Relaxed surfaces of BiTh3Ce8O24 (P-3m1)

Miller indices refer to the conventional cell with roughly a = 7.8 Å, c = 9.5 Å. A slab's termination, or an adsorbate's site, needn't be the most stable one. Unless it was free, the lattice is the bulk crystal's, which may come from another functional.

A (02-21) slab (3 Bi, 24 Ce, 72 O and 9 Th atoms, net moment 1 μB), relaxed in r2SCAN:
108
Lattice="7.7611 0 0 -3.8806 20.141 0 0 0 23.577" pbc="T T F"
O 3.874 2.362 6.61
O -0.002 8.864 6.618
O 3.878 8.887 6.599
O -1.951 12.367 6.623
O 1.945 12.367 6.623
O 3.875 15.615 6.626
O -0.009 2.239 6.672
O 1.944 5.587 6.678
O 5.814 5.586 6.679
O -0.006 15.599 6.68
O -2.035 19.01 6.693
O 2.018 19.009 6.694
Th 3.874 0.042 7.372
Bi -0.006 0.063 7.359
Ce 1.972 3.404 7.441
Ce 5.785 3.403 7.441
Ce -0.002 6.69 7.436
Ce 3.878 6.704 7.439
Th 1.941 10.058 7.35
Th 5.814 10.058 7.35
Ce 3.875 13.434 7.397
Ce -0.005 13.454 7.398
Ce -1.976 16.731 7.449
Ce 1.961 16.732 7.448
O -0.003 11.194 8.144
O 2.015 1.213 8.18
O 5.732 1.214 8.182
O -0.001 4.478 8.229
O 3.878 4.521 8.244
O 1.952 7.808 8.22
O 5.807 7.807 8.219
O 3.878 11.191 8.169
O -1.976 14.554 8.229
O 1.963 14.553 8.23
O -0.008 17.889 8.154
O 3.873 17.693 8.27
O 3.876 20.12 9.585
O -0.001 6.73 9.729
O 1.944 10.059 9.709
O 5.811 10.058 9.708
O -0.006 13.45 9.722
O 3.874 13.389 9.747
O -1.899 16.76 9.748
O 1.885 16.761 9.748
O -0.004 20.123 9.729
O 1.966 3.401 9.774
O 5.792 3.401 9.774
O 3.88 6.732 9.785
Th 1.937 1.121 10.542
Th 5.818 1.121 10.541
Ce 1.94 7.841 10.537
Ce 5.819 7.84 10.537
Th -0.004 11.193 10.539
Bi 3.876 11.191 10.537
Ce -1.948 14.542 10.543
Ce 1.933 14.543 10.543
Ce 3.875 17.847 10.505
Ce -0.006 17.867 10.526
Ce 0 4.517 10.556
Ce 3.88 4.536 10.578
O 1.891 5.624 11.331
O 5.87 5.625 11.332
O 3.878 8.988 11.333
O 3.874 15.649 11.292
O -1.974 18.98 11.309
O 1.966 18.982 11.311
O -0.002 2.255 11.357
O -0.002 8.935 11.353
O -1.946 12.33 11.371
O 1.935 12.331 11.371
O -0.006 15.653 11.35
O 3.879 2.264 11.499
O 3.883 4.698 12.808
O 1.965 7.829 12.85
O 5.793 7.831 12.849
O 3.877 17.858 12.838
O 1.861 1.025 12.903
O 5.896 1.032 12.905
O 0.003 4.493 12.928
O -0.005 11.186 12.935
O 3.876 11.195 12.899
O -1.961 14.578 12.861
O 1.948 14.579 12.862
O -0.005 17.903 12.853
Ce 1.971 5.651 13.632
Ce 5.793 5.653 13.633
Ce -0.006 15.692 13.644
Ce 3.874 15.678 13.641
Ce -1.976 18.976 13.642
Ce 1.971 18.976 13.645
Th 0.004 2.2 13.709
Bi 3.89 2.169 13.723
Ce -0.004 8.928 13.679
Ce 3.877 8.95 13.679
Th -1.949 12.326 13.726
Th 1.938 12.326 13.726
O 2.032 3.373 14.383
O 5.737 3.376 14.387
O -0.003 6.787 14.401
O -1.949 16.796 14.405
O 1.941 16.796 14.406
O 0.002 20.136 14.418
O 3.878 6.771 14.455
O 1.949 10.018 14.453
O 5.804 10.018 14.454
O -0.006 13.519 14.459
O 3.875 13.494 14.479
O 3.877 20.019 14.469

A (02-21) slab with H added as an adsorbate (3 Bi, 24 Ce, 1 H, 72 O and 9 Th atoms), relaxed in r2SCAN with the first 36 atoms held:
109
Lattice="7.7611 0 0 -3.8806 20.141 0 0 0 23.577" pbc="T T F"
O 3.874 2.362 6.61
O -0.002 8.864 6.618
O 3.878 8.887 6.599
O -1.951 12.367 6.623
O 1.945 12.367 6.623
O 3.875 15.615 6.626
O -0.009 2.239 6.672
O 1.944 5.587 6.678
O 5.814 5.586 6.679
O -0.006 15.599 6.68
O -2.035 19.01 6.693
O 2.018 19.009 6.694
Th 3.874 0.042 7.372
Bi -0.006 0.063 7.359
Ce 1.972 3.404 7.441
Ce 5.785 3.403 7.441
Ce -0.002 6.69 7.436
Ce 3.878 6.704 7.439
Th 1.941 10.058 7.35
Th 5.814 10.058 7.35
Ce 3.875 13.434 7.397
Ce -0.005 13.454 7.398
Ce -1.976 16.731 7.449
Ce 1.961 16.732 7.448
O -0.003 11.194 8.144
O 2.015 1.213 8.18
O 5.732 1.214 8.182
O -0.001 4.478 8.229
O 3.878 4.521 8.244
O 1.952 7.808 8.22
O 5.807 7.807 8.219
O 3.878 11.191 8.169
O -1.976 14.554 8.229
O 1.963 14.553 8.23
O -0.008 17.889 8.154
O 3.873 17.693 8.27
O 3.871 20.109 9.573
O 0.012 6.719 9.74
O 1.947 10.06 9.709
O 5.809 10.06 9.705
O -0.006 13.442 9.712
O 3.873 13.385 9.743
O 0.001 20.104 9.719
O 1.952 3.408 9.767
O 5.806 3.407 9.788
O 3.858 6.733 9.779
O -1.901 16.772 9.757
O 1.888 16.78 9.76
Th 1.94 1.122 10.522
Th 5.818 1.131 10.545
Ce 1.941 7.831 10.548
Ce 5.808 7.848 10.524
Th -0.004 11.192 10.535
Bi 3.869 11.194 10.532
Ce -1.946 14.54 10.541
Ce 1.933 14.542 10.54
Ce -0.007 17.865 10.52
Ce 3.876 17.854 10.514
Ce -0.013 4.515 10.552
Ce 3.88 4.524 10.6
O 5.815 5.675 11.305
O 0.001 8.938 11.346
O 3.869 8.988 11.329
O -0.005 15.62 11.328
O 3.873 15.644 11.286
O -1.982 19.009 11.335
O 0.019 2.207 11.364
O 3.863 2.232 11.413
O 1.924 5.588 11.383
O -1.948 12.33 11.37
O 1.936 12.334 11.37
O 1.977 19.031 11.358
O -0.144 4.47 12.834
O 5.795 7.873 12.844
O -0.007 17.836 12.8
O 3.882 17.83 12.844
O 3.971 4.562 12.893
O 1.958 7.841 12.861
O -0.003 11.186 12.931
O 3.871 11.194 12.896
O -1.961 14.58 12.861
O 1.949 14.58 12.863
O 1.954 1.104 12.961
O 5.83 1.185 12.982
Ce 5.796 5.739 13.627
Ce -0.002 15.68 13.636
Ce 3.873 15.677 13.64
Bi 3.835 2.061 13.66
Th 0.043 2.247 13.737
Ce 1.948 5.602 13.672
Ce 0.002 8.946 13.668
Ce 3.865 8.963 13.674
Th -1.951 12.324 13.727
Th 1.938 12.329 13.727
Ce -1.946 18.937 13.661
Ce 1.952 18.968 13.668
O -0.031 6.784 14.383
O 3.905 6.776 14.44
O -1.937 16.792 14.422
O 1.936 16.799 14.415
O 0.009 19.947 14.398
O 3.885 20.036 14.424
O 1.795 3.589 14.465
O 1.944 10.03 14.462
O 5.802 10.035 14.46
O -0.005 13.511 14.461
O 3.874 13.49 14.481
O 6.095 3.58 14.931
H 5.837 3.554 15.857

A (02-21) slab with H added as an adsorbate (3 Bi, 24 Ce, 1 H, 72 O and 9 Th atoms), relaxed in r2SCAN with the first 36 atoms held:
109
Lattice="7.7611 0 0 -3.8806 20.141 0 0 0 23.577" pbc="T T F"
O 3.874 2.362 6.61
O -0.002 8.864 6.618
O 3.878 8.887 6.599
O -1.951 12.367 6.623
O 1.945 12.367 6.623
O 3.875 15.615 6.626
O -0.009 2.239 6.672
O 1.944 5.587 6.678
O 5.814 5.586 6.679
O -0.006 15.599 6.68
O -2.035 19.01 6.693
O 2.018 19.009 6.694
Th 3.874 0.042 7.372
Bi -0.006 0.063 7.359
Ce 1.972 3.404 7.441
Ce 5.785 3.403 7.441
Ce -0.002 6.69 7.436
Ce 3.878 6.704 7.439
Th 1.941 10.058 7.35
Th 5.814 10.058 7.35
Ce 3.875 13.434 7.397
Ce -0.005 13.454 7.398
Ce -1.976 16.731 7.449
Ce 1.961 16.732 7.448
O -0.003 11.194 8.144
O 2.015 1.213 8.18
O 5.732 1.214 8.182
O -0.001 4.478 8.229
O 3.878 4.521 8.244
O 1.952 7.808 8.22
O 5.807 7.807 8.219
O 3.878 11.191 8.169
O -1.976 14.554 8.229
O 1.963 14.553 8.23
O -0.008 17.889 8.154
O 3.873 17.693 8.27
O 3.875 20.129 9.584
O -0.001 6.734 9.731
O -1.899 10.014 9.719
O 1.891 10.013 9.72
O -0.006 13.448 9.713
O 3.875 13.469 9.74
O -0.006 20.135 9.737
O 1.964 3.397 9.773
O 5.791 3.398 9.773
O 3.879 6.716 9.793
O -1.9 16.768 9.752
O 1.886 16.769 9.751
Th 1.936 1.119 10.539
Th 5.814 1.119 10.539
Ce -0.003 4.514 10.522
Th -0.005 11.193 10.548
Bi 3.876 11.21 10.495
Ce -1.955 14.534 10.537
Ce 1.943 14.535 10.537
Ce 3.874 17.842 10.506
Ce -0.006 17.856 10.521
Ce 3.878 4.554 10.584
Ce 1.947 7.846 10.553
Ce 5.809 7.846 10.553
O 1.864 5.605 11.323
O 5.894 5.606 11.323
O 3.874 15.669 11.318
O -1.981 18.99 11.317
O 1.97 18.99 11.317
O -0.005 2.221 11.374
O -0.005 8.901 11.435
O 3.878 8.921 11.384
O -1.905 12.361 11.405
O 1.894 12.362 11.405
O -0.006 15.658 11.353
O 3.877 2.322 11.525
O 3.879 4.901 12.848
O -0.006 17.908 12.845
O 1.909 1.039 12.92
O 5.843 1.038 12.92
O -0.001 4.464 12.91
O 2.01 7.768 12.928
O 5.745 7.772 12.927
O -1.96 14.601 12.887
O 1.948 14.601 12.887
O 3.875 17.865 12.855
O -0.006 11.166 12.972
O 3.874 11.202 13.032
Ce 1.884 5.595 13.62
Ce 5.866 5.599 13.622
Ce -0.006 15.695 13.642
Ce 3.874 15.678 13.65
Ce -1.973 18.953 13.648
Ce 1.964 18.953 13.648
Bi 3.878 2.084 13.731
Th -0.004 2.17 13.71
Ce -0.006 8.939 13.704
Ce 3.877 9.047 13.656
Th -1.946 12.347 13.733
Th 1.934 12.348 13.734
O 2.011 3.389 14.378
O 5.745 3.386 14.378
O -0.003 6.695 14.427
O -1.936 16.826 14.424
O 1.926 16.826 14.424
O 1.924 9.996 14.476
O 5.824 9.998 14.476
O -0.006 13.527 14.474
O 3.875 13.536 14.5
O 3.876 20.046 14.454
O -0.005 20.107 14.46
O 3.883 6.767 14.867
H 3.885 6.791 15.829

A (02-21) slab with H added as an adsorbate (3 Bi, 24 Ce, 1 H, 72 O and 9 Th atoms), relaxed in r2SCAN with the first 36 atoms held:
109
Lattice="7.7611 0 0 -3.8806 20.141 0 0 0 23.577" pbc="T T F"
O 3.874 2.362 6.61
O -0.002 8.864 6.618
O 3.878 8.887 6.599
O -1.951 12.367 6.623
O 1.945 12.367 6.623
O 3.875 15.615 6.626
O -0.009 2.239 6.672
O 1.944 5.587 6.678
O 5.814 5.586 6.679
O -0.006 15.599 6.68
O -2.035 19.01 6.693
O 2.018 19.009 6.694
Th 3.874 0.042 7.372
Bi -0.006 0.063 7.359
Ce 1.972 3.404 7.441
Ce 5.785 3.403 7.441
Ce -0.002 6.69 7.436
Ce 3.878 6.704 7.439
Th 1.941 10.058 7.35
Th 5.814 10.058 7.35
Ce 3.875 13.434 7.397
Ce -0.005 13.454 7.398
Ce -1.976 16.731 7.449
Ce 1.961 16.732 7.448
O -0.003 11.194 8.144
O 2.015 1.213 8.18
O 5.732 1.214 8.182
O -0.001 4.478 8.229
O 3.878 4.521 8.244
O 1.952 7.808 8.22
O 5.807 7.807 8.219
O 3.878 11.191 8.169
O -1.976 14.554 8.229
O 1.963 14.553 8.23
O -0.008 17.889 8.154
O 3.873 17.693 8.27
O 3.875 20.123 9.605
O -0.002 6.715 9.748
O -1.913 10.025 9.713
O 1.906 10.026 9.714
O -0.006 13.457 9.71
O -1.907 16.755 9.739
O 1.893 16.755 9.739
O -0.006 20.134 9.719
O 1.989 3.402 9.787
O 5.767 3.402 9.787
O 3.878 6.714 9.775
O 3.875 13.483 9.752
Th 1.928 1.111 10.549
Th 5.822 1.112 10.549
Ce -0.003 4.532 10.55
Ce 1.945 7.862 10.548
Ce 5.81 7.862 10.548
Th -0.005 11.194 10.546
Bi 3.876 11.203 10.504
Ce -1.953 14.53 10.538
Ce 1.941 14.53 10.538
Ce -0.006 17.848 10.487
Ce 3.875 17.845 10.502
Ce 3.878 4.549 10.572
O -0.004 2.322 11.325
O -1.937 18.954 11.284
O 1.925 18.953 11.283
O 1.921 5.627 11.366
O 5.835 5.627 11.366
O -0.004 8.935 11.384
O 3.877 8.899 11.392
O -1.902 12.372 11.405
O 1.892 12.372 11.405
O -0.006 15.648 11.35
O 3.874 15.712 11.35
O 3.876 2.187 11.556
O -0.005 17.891 12.846
O 1.665 0.922 12.905
O 6.087 0.923 12.903
O -0.003 4.513 12.935
O 3.877 4.555 12.87
O 1.931 7.831 12.895
O 5.823 7.831 12.895
O -1.963 14.608 12.892
O 1.952 14.608 12.892
O 3.876 17.991 12.888
O -0.005 11.185 12.967
O 3.876 11.198 13.029
Ce 1.948 5.703 13.648
Ce 5.806 5.703 13.648
Ce -0.006 15.656 13.635
Ce -1.901 18.943 13.601
Ce 1.89 18.943 13.599
Th -0.004 2.279 13.7
Bi 3.876 2.361 13.75
Ce -0.004 8.96 13.707
Ce 3.876 8.988 13.679
Th -1.955 12.327 13.735
Th 1.944 12.328 13.735
Ce 3.874 15.685 13.655
O 3.877 0.017 14.341
O 2.008 3.345 14.441
O 5.745 3.344 14.439
O -0.004 6.742 14.447
O 3.876 6.735 14.429
O -1.936 16.843 14.417
O 1.929 16.845 14.416
O 1.924 10.016 14.487
O 5.827 10.016 14.487
O -0.005 13.538 14.475
O 3.875 13.56 14.499
O 3.871 20.068 14.909
H 3.866 19.938 15.862

A (02-21) slab with H added as an adsorbate (3 Bi, 24 Ce, 1 H, 72 O and 9 Th atoms), relaxed in r2SCAN with the first 36 atoms held:
109
Lattice="7.7611 0 0 -3.8806 20.141 0 0 0 23.577" pbc="T T F"
O 3.874 2.362 6.61
O -0.002 8.864 6.618
O 3.878 8.887 6.599
O -1.951 12.367 6.623
O 1.945 12.367 6.623
O 3.875 15.615 6.626
O -0.009 2.239 6.672
O 1.944 5.587 6.678
O 5.814 5.586 6.679
O -0.006 15.599 6.68
O -2.035 19.01 6.693
O 2.018 19.009 6.694
Th 3.874 0.042 7.372
Bi -0.006 0.063 7.359
Ce 1.972 3.404 7.441
Ce 5.785 3.403 7.441
Ce -0.002 6.69 7.436
Ce 3.878 6.704 7.439
Th 1.941 10.058 7.35
Th 5.814 10.058 7.35
Ce 3.875 13.434 7.397
Ce -0.005 13.454 7.398
Ce -1.976 16.731 7.449
Ce 1.961 16.732 7.448
O -0.003 11.194 8.144
O 2.015 1.213 8.18
O 5.732 1.214 8.182
O -0.001 4.478 8.229
O 3.878 4.521 8.244
O 1.952 7.808 8.22
O 5.807 7.807 8.219
O 3.878 11.191 8.169
O -1.976 14.554 8.229
O 1.963 14.553 8.23
O -0.008 17.889 8.154
O 3.873 17.693 8.27
O 3.874 20.124 9.58
O -0.003 6.717 9.742
O 1.958 10.065 9.712
O 5.796 10.064 9.712
O 3.874 13.383 9.747
O -0.006 13.455 9.716
O -1.898 16.762 9.749
O 1.883 16.763 9.749
O -0.007 20.113 9.738
O 1.941 3.404 9.771
O 5.814 3.405 9.771
O 3.878 6.736 9.757
Ce -0.003 4.524 10.541
Ce 1.945 7.834 10.543
Ce 5.811 7.834 10.543
Th -0.005 11.194 10.537
Bi 3.876 11.187 10.531
Ce -1.947 14.54 10.54
Ce 1.934 14.54 10.54
Ce -0.007 17.873 10.524
Ce 3.873 17.852 10.494
Th 1.941 1.122 10.562
Th 5.808 1.122 10.562
Ce 3.877 4.534 10.553
O 1.955 5.633 11.333
O 5.8 5.633 11.333
O -0.003 8.945 11.336
O 3.877 8.955 11.344
O 3.874 15.64 11.287
O -2.002 18.991 11.314
O 1.988 18.991 11.314
O -0.006 2.213 11.4
O 3.875 2.29 11.409
O -1.936 12.336 11.369
O 1.925 12.337 11.37
O -0.007 15.657 11.359
O -0.003 4.542 12.805
O 3.873 17.836 12.839
O -0.007 17.948 12.824
O 3.877 4.526 12.884
O 1.924 7.847 12.857
O 5.83 7.847 12.857
O -0.006 11.183 12.934
O 3.875 11.189 12.876
O -1.961 14.575 12.86
O 1.948 14.575 12.86
O 1.954 1.024 12.984
O 5.796 1.024 12.984
Ce -0.007 15.69 13.637
Ce 3.874 15.652 13.63
Ce -2.016 18.944 13.647
Ce 2.002 18.945 13.647
Th -0.007 2.255 13.738
Bi 3.87 2.455 13.67
Ce 1.911 5.645 13.658
Ce 5.843 5.644 13.659
Ce -0.004 8.939 13.671
Ce 3.877 8.929 13.672
Th -1.948 12.317 13.721
Th 1.936 12.318 13.721
O 1.833 3.53 14.448
O -0.003 6.76 14.427
O 3.877 6.774 14.404
O -1.956 16.784 14.394
O 1.941 16.785 14.394
O 5.923 3.532 14.451
O 1.948 10.029 14.455
O 5.801 10.03 14.455
O -0.006 13.525 14.454
O 3.874 13.482 14.475
O 3.874 19.983 14.472
O -0.008 19.679 14.886
H -0.011 19.916 15.818

A (02-21) slab (3 Bi, 24 Ce, 72 O and 9 Th atoms, net moment 1 μB), relaxed in r2SCAN with the first 36 atoms held:
108
Lattice="7.7611 0 0 -3.8806 20.141 0 0 0 23.577" pbc="T T F"
O 3.874 2.362 6.61
O -0.002 8.864 6.618
O 3.878 8.887 6.599
O -1.951 12.367 6.623
O 1.945 12.367 6.623
O 3.875 15.615 6.626
O -0.009 2.239 6.672
O 1.944 5.587 6.678
O 5.814 5.586 6.679
O -0.006 15.599 6.68
O -2.035 19.01 6.693
O 2.018 19.009 6.694
Th 3.874 0.042 7.372
Bi -0.006 0.063 7.359
Ce 1.972 3.404 7.441
Ce 5.785 3.403 7.441
Ce -0.002 6.69 7.436
Ce 3.878 6.704 7.439
Th 1.941 10.058 7.35
Th 5.814 10.058 7.35
Ce 3.875 13.434 7.397
Ce -0.005 13.454 7.398
Ce -1.976 16.731 7.449
Ce 1.961 16.732 7.448
O -0.003 11.194 8.144
O 2.015 1.213 8.18
O 5.732 1.214 8.182
O -0.001 4.478 8.229
O 3.878 4.521 8.244
O 1.952 7.808 8.22
O 5.807 7.807 8.219
O 3.878 11.191 8.169
O -1.976 14.554 8.229
O 1.963 14.553 8.23
O -0.008 17.889 8.154
O 3.873 17.693 8.27
O 3.875 20.122 9.585
O -0.002 6.717 9.742
O 1.953 10.059 9.709
O 5.801 10.058 9.708
O 3.875 13.387 9.747
O -0.006 13.461 9.726
O -1.896 16.763 9.746
O 1.882 16.763 9.746
O -0.006 20.112 9.736
O 1.946 3.405 9.769
O 5.81 3.406 9.769
O 3.879 6.736 9.756
Ce -0.003 4.524 10.541
Ce 3.878 4.535 10.549
Ce 1.945 7.835 10.542
Ce 5.811 7.835 10.542
Th -0.004 11.191 10.536
Bi 3.876 11.191 10.532
Ce -1.948 14.539 10.544
Ce 1.936 14.54 10.544
Ce 3.874 17.85 10.486
Ce -0.006 17.877 10.522
Th 1.942 1.125 10.565
Th 5.809 1.124 10.565
O 1.956 5.632 11.333
O 5.8 5.632 11.333
O -0.003 8.944 11.338
O 3.878 8.956 11.341
O 3.874 15.64 11.287
O -1.987 18.985 11.309
O 1.975 18.984 11.309
O -0.004 2.231 11.386
O 3.876 2.285 11.417
O -1.946 12.323 11.363
O 1.935 12.324 11.363
O -0.006 15.686 11.373
O -0.002 4.547 12.812
O 3.875 17.846 12.821
O 3.877 4.522 12.884
O 1.926 7.846 12.855
O 5.829 7.845 12.856
O -0.005 11.186 12.931
O 3.875 11.182 12.883
O -1.95 14.551 12.851
O 1.938 14.552 12.851
O -0.006 17.941 12.887
O 1.923 1.035 12.978
O 5.832 1.033 12.978
Ce 3.875 15.64 13.638
Ce -2.051 18.945 13.644
Ce 2.041 18.946 13.644
Th -0.005 2.266 13.735
Bi 3.871 2.472 13.674
Ce 5.844 5.649 13.66
Ce 1.911 5.651 13.659
Ce -0.004 8.939 13.673
Ce 3.877 8.928 13.671
Th -1.949 12.311 13.722
Th 1.938 12.311 13.722
Ce -0.006 15.674 13.659
O 1.849 3.534 14.442
O 5.908 3.537 14.444
O -0.003 6.763 14.428
O 3.876 6.773 14.401
O -1.988 16.746 14.383
O 1.977 16.746 14.382
O 1.943 10.023 14.455
O 5.807 10.023 14.455
O -0.006 13.521 14.468
O 3.875 13.47 14.476
O 3.877 19.982 14.489
O -0.005 19.494 14.663
